Relaxed point defects in CuAgO2 (C2/m)

Each is one defect in a periodic cell, named by the atoms that it adds and removes. Nearby atoms may have rearranged, and its site needn't be the most stable one. Unless it was free, the lattice is the bulk crystal's, which may come from another functional.

One O vacancy (Ag20Cu20O39), relaxed in r2SCAN:
79
Lattice="4.9684 -6.9514 -5.619 2.4235 0 11.1726 -4.8471 -13.9028 -22.3452" pbc="T T T"
O 0.908 -18.069 -23.571
O -2.222 -16.729 -23.487
Cu -4.83 -13.903 -22.327
O -1.277 -16.709 -21.175
Ag -2.44 -13.903 -19.931
Ag 0.452 -18.082 -19.588
Ag 0.365 -15.286 -19.587
O -3.913 -13.903 -18.051
O 2.129 -19.458 -17.911
O 2.124 -16.678 -17.902
O -0.973 -15.292 -17.927
Cu -3.582 -12.525 -16.852
Cu -0.544 -16.689 -16.779
Cu -0.561 -13.903 -16.773
Cu 2.52 -15.289 -16.744
O -3.173 -13.903 -15.702
O -3.198 -11.143 -15.671
O -0.143 -15.295 -15.625
O -0.143 -12.511 -15.625
Ag 1.555 -16.693 -13.966
Ag -1.503 -15.295 -13.969
Ag -1.503 -12.511 -13.969
Ag 1.544 -13.903 -13.882
Ag -1.466 -9.727 -13.942
O 3.3 -15.286 -12.351
O 3.3 -12.52 -12.351
O 0.201 -11.076 -12.315
O 0.236 -13.903 -12.14
Cu 3.739 -16.69 -11.225
Cu 3.739 -13.903 -11.205
Cu 3.739 -11.115 -11.225
Cu 0.676 -9.727 -11.159
Cu 0.635 -15.291 -11.083
Cu 0.635 -12.515 -11.083
Cu -2.41 -11.119 -11.141
O -1.969 -12.52 -9.999
O 1.147 -11.096 -10.002
O -2.02 -9.727 -9.982
O 1.109 -8.337 -10.014
O -2.066 -6.951 -9.956
Ag 2.788 -12.52 -8.414
Ag -0.237 -11.123 -8.385
Ag 2.875 -9.724 -8.415
Ag -0.278 -8.342 -8.373
O 1.45 -12.514 -6.754
O 1.492 -9.726 -6.76
O 1.496 -6.951 -6.769
O 4.541 -13.903 -6.727
O 4.548 -11.128 -6.73
O 4.552 -8.348 -6.738
Cu 4.944 -12.517 -5.571
Cu 1.879 -11.117 -5.606
Cu 1.896 -8.337 -5.608
Cu 1.896 -5.566 -5.608
O 2.294 -9.731 -4.457
O -0.818 -8.349 -4.44
O 2.294 -6.951 -4.447
O -0.818 -5.553 -4.44
Ag 3.979 -11.113 -2.794
Ag 4.064 -8.332 -2.774
Ag 0.932 -6.951 -2.78
Ag 4.064 -5.571 -2.774
Ag 0.957 -4.176 -2.769
O 5.755 -9.737 -1.225
O 2.669 -8.335 -1.13
O 2.669 -5.568 -1.13
Cu 3.099 -6.951 0.014
Cu 3.099 -4.176 0.014
Cu 0.014 -2.784 0.032
O 3.533 -5.565 1.159
O 0.404 -4.176 1.19
O 0.455 -1.383 1.173
Ag 5.284 -6.951 2.717
Ag 2.146 -5.561 2.799
Ag 2.186 -2.78 2.787
O 3.915 -4.177 4.413
Cu 1.265 -1.378 5.493
O 4.718 -4.172 6.716
O 1.649 -2.759 6.675
